Relaxed structures from a DFT study of interstitial Cu at the 30° Shockley partial in Ge (Fd-3m)

They can include metastable forms and reference structures, such as a clean host or a free molecule. Learned potentials proposed many of the starting structures, and made any amorphous part.

The defect in the dipole's cell (CuGe576, charge -3), relaxed in r2SCAN:
577
Lattice="21.4749 -19.7064 0.976 20.3655 19.7064 -0.8394 0 0 16.0607" pbc="T T T"
Ge 12.513 9.427 -0.343
Ge 28.774 10.249 -0.272
Ge 17.224 6.15 -0.16
Ge 26.499 6.959 -0.185
Ge 26.474 9.409 -0.193
Ge 14.848 10.253 -0.213
Ge 14.872 12.726 -0.201
Ge 17.281 3.691 -0.086
Ge 24.252 3.684 -0.078
Ge 24.192 6.138 -0.134
Ge 19.546 6.964 -0.13
Ge 19.525 9.423 -0.146
Ge 21.846 10.238 -0.141
Ge 21.852 12.696 -0.111
Ge 17.214 13.534 -0.122
Ge 24.168 13.515 -0.138
Ge 24.206 15.973 -0.068
Ge 21.948 2.862 -0.049
Ge 17.271 15.997 -0.034
Ge 19.615 16.817 -0.015
Ge 19.749 -0.415 0.089
Ge 15.2 0.407 0.083
Ge 22.048 0.405 0.064
Ge 12.936 -0.43 0.172
Ge 12.971 -2.9 0.3
Ge 26.889 -2.867 0.252
Ge 31.621 -3.692 0.439
Ge 10.747 -6.301 0.469
Ge 31.619 -6.156 0.517
Ge 10.742 -3.895 0.468
Ge 8.412 -7.026 0.59
Ge 6.142 -2.895 0.709
Ge 33.939 -2.809 0.701
Ge 6.203 -0.412 0.882
Ge 3.948 0.428 0.981
Ge 41.287 -0.418 1.124
Ge 39 0.421 1.195
Ge 4.229 2.886 1.194
Ge 6.596 3.686 1.271
Ge 6.647 6.153 1.363
Cu 34.429 -0.218 1.545
Ge 34.575 3.748 1.543
Ge 34.584 6.189 1.557
Ge 8.997 6.945 1.576
Ge 11.349 10.281 1.638
Ge 13.711 6.138 1.748
Ge 29.966 7 1.679
Ge 29.947 9.44 1.702
Ge 9.602 -0.65 1.804
Ge 11.438 2.81 1.759
Ge 32.282 2.919 1.753
Ge 13.755 3.672 1.845
Ge 27.674 6.146 1.807
Ge 16.038 6.968 1.831
Ge 16.027 9.434 1.803
Ge 25.316 10.227 1.824
Ge 25.315 12.677 1.848
Ge 18.462 2.866 1.944
Ge 25.428 2.863 1.927
Ge 20.774 3.683 1.948
Ge 27.724 3.691 1.861
Ge 20.714 6.14 1.886
Ge 23.028 6.956 1.875
Ge 23.004 9.411 1.862
Ge 18.357 10.248 1.858
Ge 18.371 12.71 1.886
Ge 20.699 13.525 1.905
Ge 30.138 -0.376 2.028
Ge 25.564 0.407 2.013
Ge 20.751 15.984 1.983
Ge 23.075 16.81 1.964
Ge 16.288 -0.418 2.143
Ge 23.261 -0.416 2.058
Ge 18.588 0.411 2.096
Ge 18.759 -16.81 2.203
Ge 21.081 -15.985 2.175
Ge 21.069 -3.688 2.206
Ge 16.421 -2.875 2.231
Ge 23.38 -2.871 2.206
Ge 11.752 0.386 2.154
Ge 21.137 -13.525 2.251
Ge 16.521 -12.689 2.318
Ge 23.462 -12.709 2.263
Ge 16.525 -10.24 2.34
Ge 23.478 -10.247 2.292
Ge 18.835 -9.418 2.295
Ge 25.806 -9.434 2.337
Ge 18.813 -6.964 2.282
Ge 25.796 -6.969 2.315
Ge 21.125 -6.145 2.266
Ge 14.129 -3.712 2.303
Ge 28.085 -3.679 2.303
Ge 14.173 -6.166 2.357
Ge 28.122 -6.146 2.392
Ge 9.583 -3.007 2.442
Ge 30.401 -2.818 2.371
Ge 32.35 0.548 2.41
Ge 30.493 -10.275 2.501
Ge 11.897 -9.462 2.465
Ge 11.882 -7.023 2.488
Ge 32.842 -6.937 2.558
Ge 7.256 -6.218 2.617
Ge 35.167 -6.053 2.731
Ge 7.279 -3.779 2.661
Ge 35.205 -3.538 2.781
Ge 7.575 0.377 2.805
Ge 37.601 -2.832 2.948
Ge 2.834 -0.424 2.983
Ge 0.551 0.42 3.047
Ge 37.89 -0.383 3.219
Ge 35.651 0.5 3.338
Ge 7.8 2.828 3.257
Ge 35.735 2.938 3.525
Ge 10.176 6.081 3.618
Ge 33.431 7.011 3.58
Ge 10.169 3.585 3.694
Ge 31.114 3.867 3.692
Ge 31.098 6.276 3.699
Ge 12.511 6.945 3.728
Ge 12.516 9.431 3.671
Ge 28.791 10.234 3.739
Ge 26.51 6.965 3.823
Ge 26.481 9.416 3.819
Ge 14.842 10.283 3.783
Ge 14.854 12.772 3.783
Ge 14.953 2.857 3.895
Ge 28.882 2.881 3.868
Ge 17.274 3.683 3.931
Ge 24.259 3.682 3.932
Ge 17.218 6.144 3.854
Ge 24.203 6.138 3.878
Ge 19.541 6.962 3.884
Ge 19.525 9.422 3.866
Ge 21.846 10.239 3.872
Ge 21.86 12.699 3.899
Ge 17.206 13.546 3.89
Ge 24.179 13.516 3.873
Ge 24.228 15.976 3.94
Ge 28.917 0.409 3.997
Ge 21.956 2.863 3.962
Ge 17.259 16.009 3.973
Ge 19.606 16.819 4.007
Ge 19.798 -0.412 4.09
Ge 26.648 -0.414 4.078
Ge 15.074 0.404 4.131
Ge 22.097 0.408 4.063
Ge 22.217 -16.814 4.172
Ge 24.555 -15.988 4.189
Ge 17.656 -15.945 4.245
Ge 17.594 -3.694 4.237
Ge 24.56 -3.693 4.238
Ge 19.896 -2.868 4.204
Ge 12.768 -0.457 4.249
Ge 17.686 -13.5 4.305
Ge 24.619 -13.527 4.272
Ge 19.995 -12.686 4.271
Ge 26.958 -12.714 4.337
Ge 19.999 -10.232 4.299
Ge 22.316 -9.419 4.297
Ge 22.294 -6.963 4.283
Ge 24.614 -6.15 4.308
Ge 17.65 -6.148 4.292
Ge 12.972 -2.903 4.322
Ge 26.873 -2.863 4.272
Ge 13.067 -10.266 4.442
Ge 26.987 -10.244 4.357
Ge 15.366 -9.422 4.358
Ge 15.345 -6.973 4.351
Ge 29.338 -6.941 4.424
Ge 31.692 -3.575 4.448
Ge 29.325 -9.425 4.48
Ge 10.7 -6.173 4.493
Ge 31.674 -6.072 4.525
Ge 10.684 -3.71 4.5
Ge 8.408 -7.025 4.605
Ge 6.186 -2.925 4.713
Ge 6.403 -0.459 4.827
Ge 34.078 -2.791 4.853
Ge 4.102 0.409 4.946
Ge 32.32 0.635 4.985
Ge 41.254 -0.421 5.19
Ge 4.253 2.879 5.198
Ge 34.483 -0.375 5.298
Ge 38.978 0.426 5.268
Ge 6.612 3.679 5.266
Ge 6.658 6.149 5.367
Ge 34.584 3.809 5.52
Ge 32.294 2.995 5.618
Ge 34.587 6.236 5.576
Ge 9.003 6.944 5.586
Ge 11.346 10.283 5.65
Ge 29.955 7.016 5.741
Ge 29.943 9.452 5.744
Ge 11.407 2.793 5.789
Ge 13.701 6.127 5.767
Ge 27.664 6.155 5.829
Ge 16.03 6.968 5.838
Ge 16.022 9.44 5.801
Ge 25.314 10.225 5.838
Ge 30.264 -0.363 5.939
Ge 13.738 3.655 5.865
Ge 27.71 3.702 5.868
Ge 20.717 6.14 5.896
Ge 23.03 6.956 5.884
Ge 23.003 9.41 5.874
Ge 18.356 10.245 5.868
Ge 18.375 12.708 5.889
Ge 25.309 12.673 5.868
Ge 20.705 13.523 5.915
Ge 18.468 2.865 5.954
Ge 25.417 2.868 5.951
Ge 20.778 3.684 5.959
Ge 20.764 15.982 5.989
Ge 23.091 16.81 5.97
Ge 16.326 -0.42 6.106
Ge 23.224 -0.416 6.108
Ge 18.616 0.411 6.075
Ge 25.513 0.412 6.078
Ge 18.765 -16.807 6.232
Ge 21.084 -15.979 6.201
Ge 21.064 -3.688 6.225
Ge 16.425 -2.876 6.237
Ge 23.373 -2.87 6.226
Ge 21.137 -13.52 6.27
Ge 16.532 -12.675 6.329
Ge 23.462 -12.7 6.282
Ge 23.483 -10.239 6.307
Ge 18.837 -9.413 6.313
Ge 18.811 -6.96 6.303
Ge 25.808 -6.958 6.328
Ge 21.123 -6.143 6.286
Ge 14.135 -3.716 6.324
Ge 28.105 -3.659 6.312
Ge 11.581 0.362 6.277
Ge 16.527 -10.229 6.357
Ge 25.812 -9.424 6.354
Ge 14.178 -6.168 6.365
Ge 28.138 -6.129 6.402
Ge 30.435 -2.798 6.386
Ge 30.495 -10.276 6.514
Ge 11.896 -9.463 6.453
Ge 11.886 -7.027 6.452
Ge 32.837 -6.936 6.576
Ge 7.249 -6.225 6.638
Ge 9.55 -2.997 6.592
Ge 7.256 -3.788 6.709
Ge 35.181 -6.134 6.787
Ge 35.225 -3.663 6.868
Ge 2.914 -0.424 6.945
Ge 7.391 0.413 6.931
Ge 37.588 -2.868 6.976
Ge 0.633 0.418 7.023
Ge 37.754 -0.4 7.248
Ge 9.531 -0.645 7.268
Ge 7.764 2.848 7.291
Ge 35.451 0.459 7.399
Ge 35.658 2.924 7.502
Ge 10.167 6.083 7.637
Ge 33.428 7.027 7.603
Ge 10.151 3.59 7.717
Ge 31.156 3.718 7.695
Ge 31.135 6.175 7.707
Ge 12.504 6.943 7.742
Ge 12.515 9.427 7.683
Ge 26.496 6.963 7.841
Ge 26.473 9.412 7.836
Ge 14.854 10.244 7.805
Ge 28.772 10.252 7.757
Ge 14.881 12.714 7.815
Ge 29.062 0.447 7.95
Ge 14.969 2.855 7.905
Ge 28.871 2.896 7.874
Ge 17.282 3.69 7.939
Ge 24.19 6.141 7.896
Ge 17.224 6.15 7.861
Ge 19.547 6.964 7.896
Ge 19.525 9.423 7.879
Ge 21.846 10.237 7.887
Ge 21.853 12.695 7.916
Ge 17.221 13.527 7.902
Ge 24.169 13.514 7.891
Ge 21.945 2.863 7.981
Ge 24.248 3.687 7.951
Ge 17.284 15.989 7.985
Ge 24.207 15.971 7.962
Ge 19.625 16.814 8.015
Ge 19.744 -0.413 8.12
Ge 26.758 -0.407 8.057
Ge 15.202 0.406 8.112
Ge 22.041 0.408 8.093
Ge 22.24 -16.815 8.182
Ge 24.573 -15.989 8.195
Ge 24.567 -3.685 8.249
Ge 19.886 -2.868 8.222
Ge 12.938 -0.43 8.201
Ge 17.616 -15.978 8.259
Ge 17.662 -13.52 8.323
Ge 24.628 -13.527 8.281
Ge 19.98 -12.701 8.287
Ge 26.967 -12.722 8.347
Ge 19.994 -10.242 8.314
Ge 22.314 -9.423 8.313
Ge 22.299 -6.964 8.297
Ge 17.638 -6.145 8.31
Ge 24.621 -6.146 8.32
Ge 17.585 -3.69 8.255
Ge 12.971 -2.9 8.33
Ge 26.888 -2.861 8.283
Ge 26.989 -10.249 8.37
Ge 15.36 -9.425 8.377
Ge 15.333 -6.976 8.371
Ge 29.33 -6.944 8.442
Ge 13.048 -10.237 8.464
Ge 29.324 -9.428 8.495
Ge 10.748 -6.302 8.5
Ge 31.665 -6.083 8.548
Ge 10.742 -3.895 8.498
Ge 31.668 -3.587 8.479
Ge 8.411 -7.024 8.62
Ge 6.144 -2.897 8.74
Ge 34.043 -2.828 8.887
Ge 6.21 -0.414 8.915
Ge 3.957 0.427 9.015
Ge 41.302 -0.422 9.15
Ge 39.017 0.418 9.214
Ge 4.233 2.885 9.226
Ge 6.598 3.685 9.301
Ge 34.276 -0.386 9.399
Ge 6.648 6.152 9.393
Ge 34.566 3.771 9.552
Ge 34.583 6.21 9.587
Ge 8.996 6.94 9.605
Ge 32.256 3.012 9.746
Ge 29.957 7.014 9.715
Ge 29.943 9.451 9.737
Ge 11.346 10.269 9.664
Ge 9.604 -0.652 9.836
Ge 11.438 2.807 9.788
Ge 13.712 6.134 9.775
Ge 27.666 6.157 9.838
Ge 16.033 9.418 9.823
Ge 13.756 3.669 9.873
Ge 27.713 3.705 9.89
Ge 20.713 6.142 9.916
Ge 16.041 6.957 9.854
Ge 23.027 6.957 9.906
Ge 23.002 9.412 9.893
Ge 18.359 10.24 9.885
Ge 25.315 10.227 9.855
Ge 18.375 12.701 9.912
Ge 25.314 12.677 9.879
Ge 20.702 13.52 9.935
Ge 30.089 -0.385 10.038
Ge 25.545 0.411 10.045
Ge 18.461 2.869 9.974
Ge 25.421 2.868 9.958
Ge 20.773 3.685 9.979
Ge 20.753 15.979 10.015
Ge 23.077 16.807 9.995
Ge 23.247 -0.415 10.089
Ge 18.586 0.413 10.127
Ge 18.764 -16.816 10.234
Ge 21.086 -15.987 10.205
Ge 21.065 -3.688 10.236
Ge 23.375 -2.87 10.235
Ge 16.288 -0.417 10.174
Ge 11.754 0.384 10.183
Ge 21.137 -13.528 10.281
Ge 16.524 -12.686 10.349
Ge 23.463 -12.709 10.293
Ge 23.48 -10.247 10.321
Ge 18.835 -9.418 10.325
Ge 18.812 -6.964 10.312
Ge 25.799 -6.967 10.344
Ge 21.123 -6.145 10.296
Ge 14.128 -3.71 10.335
Ge 28.085 -3.675 10.332
Ge 16.42 -2.873 10.262
Ge 16.524 -10.237 10.371
Ge 25.808 -9.432 10.367
Ge 14.172 -6.163 10.389
Ge 28.127 -6.142 10.423
Ge 30.404 -2.813 10.417
Ge 32.245 0.654 10.355
Ge 30.493 -10.281 10.53
Ge 11.895 -9.456 10.503
Ge 11.881 -7.019 10.523
Ge 9.584 -3.009 10.473
Ge 32.843 -6.952 10.589
Ge 7.257 -6.22 10.649
Ge 7.28 -3.781 10.693
Ge 35.193 -6.165 10.79
Ge 7.578 0.374 10.838
Ge 35.242 -3.7 10.867
Ge 37.609 -2.895 10.981
Ge 2.837 -0.428 11.013
Ge 0.555 0.416 11.076
Ge 37.897 -0.437 11.213
Ge 35.637 0.394 11.326
Ge 7.8 2.825 11.288
Ge 35.695 2.879 11.507
Ge 10.174 6.073 11.647
Ge 33.431 7.006 11.618
Ge 10.169 3.58 11.724
Ge 31.104 3.877 11.735
Ge 31.094 6.284 11.732
Ge 12.514 9.414 11.699
Ge 12.508 6.933 11.756
Ge 14.854 10.227 11.818
Ge 28.79 10.234 11.777
Ge 14.876 12.691 11.829
Ge 14.952 2.857 11.926
Ge 28.87 2.89 11.892
Ge 17.217 6.145 11.886
Ge 24.202 6.14 11.911
Ge 19.54 6.961 11.916
Ge 26.508 6.968 11.858
Ge 19.524 9.422 11.898
Ge 26.479 9.418 11.852
Ge 21.845 10.238 11.904
Ge 21.859 12.697 11.932
Ge 17.211 13.515 11.924
Ge 24.179 13.515 11.905
Ge 28.904 0.422 12.024
Ge 21.955 2.865 11.995
Ge 17.274 3.684 11.963
Ge 24.259 3.684 11.967
Ge 17.263 15.976 12.017
Ge 24.227 15.975 11.972
Ge 19.602 16.808 12.039
Ge 19.795 -0.411 12.122
Ge 26.639 -0.413 12.099
Ge 22.093 0.409 12.098
Ge 22.217 -16.819 12.203
Ge 24.555 -15.991 12.22
Ge 19.895 -2.867 12.235
Ge 15.074 0.404 12.163
Ge 17.631 -15.986 12.268
Ge 17.668 -13.527 12.335
Ge 24.617 -13.53 12.302
Ge 19.982 -12.704 12.3
Ge 19.99 -10.246 12.328
Ge 22.309 -9.428 12.326
Ge 22.289 -6.969 12.312
Ge 24.61 -6.155 12.335
Ge 17.649 -6.148 12.323
Ge 17.593 -3.694 12.268
Ge 24.553 -3.695 12.264
Ge 26.865 -2.863 12.299
Ge 12.768 -0.457 12.281
Ge 26.956 -12.719 12.367
Ge 26.983 -10.249 12.387
Ge 15.365 -9.422 12.39
Ge 15.344 -6.973 12.382
Ge 12.972 -2.903 12.354
Ge 13.068 -10.269 12.476
Ge 29.321 -9.435 12.51
Ge 29.332 -6.952 12.455
Ge 10.699 -6.171 12.527
Ge 10.684 -3.709 12.533
Ge 31.684 -3.606 12.486
Ge 8.408 -7.025 12.64
Ge 31.669 -6.099 12.557
Ge 6.186 -2.926 12.745
Ge 34.077 -2.87 12.869
Ge 6.401 -0.46 12.86
Ge 32.322 0.616 12.901
Ge 4.098 0.405 12.978
Ge 41.234 -0.427 13.206
Ge 4.25 2.875 13.229
Ge 34.463 -0.45 13.327
Ge 38.951 0.41 13.284
Ge 6.609 3.673 13.296
Ge 6.654 6.142 13.397
Ge 34.59 3.752 13.548
Ge 32.293 2.96 13.637
Ge 34.592 6.195 13.599
Ge 8.999 6.933 13.614
Ge 11.34 10.26 13.677
Ge 11.406 2.793 13.82
Ge 13.7 6.126 13.8
Ge 29.962 7.003 13.786
Ge 16.024 9.427 13.85
Ge 29.946 9.443 13.78
Ge 30.279 -0.383 13.937
Ge 13.736 3.654 13.897
Ge 27.716 3.7 13.905
Ge 20.716 6.141 13.929
Ge 27.666 6.153 13.862
Ge 16.031 6.959 13.879
Ge 23.03 6.956 13.917
Ge 23.002 9.41 13.907
Ge 18.356 10.24 13.904
Ge 25.313 10.224 13.872
Ge 18.376 12.702 13.931
Ge 25.308 12.673 13.901
Ge 20.704 13.521 13.949
Ge 18.467 2.867 13.987
Ge 25.422 2.866 13.983
Ge 20.778 3.684 13.992
Ge 20.761 15.981 14.024
Ge 23.087 16.81 14.001
Ge 16.326 -0.42 14.138
Ge 23.229 -0.417 14.138
Ge 18.615 0.412 14.109
Ge 25.522 0.409 14.112
Ge 21.072 -15.988 14.227
Ge 18.748 -16.821 14.261
Ge 21.129 -13.529 14.3
Ge 23.454 -12.707 14.311
Ge 23.477 -10.245 14.337
Ge 18.834 -9.42 14.343
Ge 18.809 -6.965 14.332
Ge 21.121 -6.147 14.315
Ge 21.064 -3.69 14.255
Ge 28.092 -3.667 14.333
Ge 16.426 -2.876 14.268
Ge 23.373 -2.872 14.256
Ge 11.58 0.362 14.308
Ge 16.527 -12.688 14.358
Ge 16.524 -10.239 14.385
Ge 25.806 -9.432 14.383
Ge 25.799 -6.966 14.356
Ge 14.178 -6.168 14.396
Ge 28.128 -6.14 14.429
Ge 14.136 -3.715 14.355
Ge 30.425 -2.83 14.421
Ge 30.488 -10.291 14.544
Ge 11.897 -9.466 14.486
Ge 11.886 -7.029 14.483
Ge 32.827 -6.968 14.608
Ge 9.548 -2.996 14.623
Ge 7.248 -6.224 14.671
Ge 7.255 -3.787 14.741
Ge 35.184 -6.199 14.801
Ge 35.204 -3.751 14.879
Ge 37.561 -2.909 15.006
Ge 2.897 -0.423 14.972
Ge 0.61 0.415 15.049
Ge 7.39 0.413 14.962
Ge 9.53 -0.644 15.298
Ge 37.764 -0.442 15.267
Ge 7.763 2.848 15.322
Ge 35.486 0.406 15.53
Ge 35.66 2.881 15.545
Ge 33.437 7.004 15.63
Ge 10.15 3.591 15.749
Ge 10.166 6.083 15.669
Ge 31.151 6.133 15.741
Ge 31.186 3.662 15.752
Ge 12.503 6.943 15.776
Ge 33.006 -0.617 15.874
Ge 14.968 2.856 15.937
Ge 28.885 2.881 15.905
Ge 29.099 0.434 15.982
Ge 26.783 -0.412 16.084
Ge 22.228 -16.82 16.211
Ge 24.563 -15.996 16.223
Ge 17.605 -15.983 16.289
Ge 24.618 -13.537 16.31
Ge 19.976 -12.703 16.318
Ge 19.993 -10.245 16.344
Ge 22.311 -9.425 16.343
Ge 22.298 -6.966 16.327
Ge 17.638 -6.148 16.34
Ge 17.586 -3.692 16.285
Ge 24.568 -3.688 16.279
Ge 19.888 -2.87 16.252
Ge 17.66 -13.525 16.353
Ge 26.956 -12.736 16.376
Ge 26.973 -10.269 16.4
Ge 15.36 -9.431 16.406
Ge 15.333 -6.98 16.399
Ge 24.619 -6.148 16.35
Ge 13.052 -10.254 16.488
Ge 29.304 -9.459 16.523
Ge 29.295 -6.987 16.469
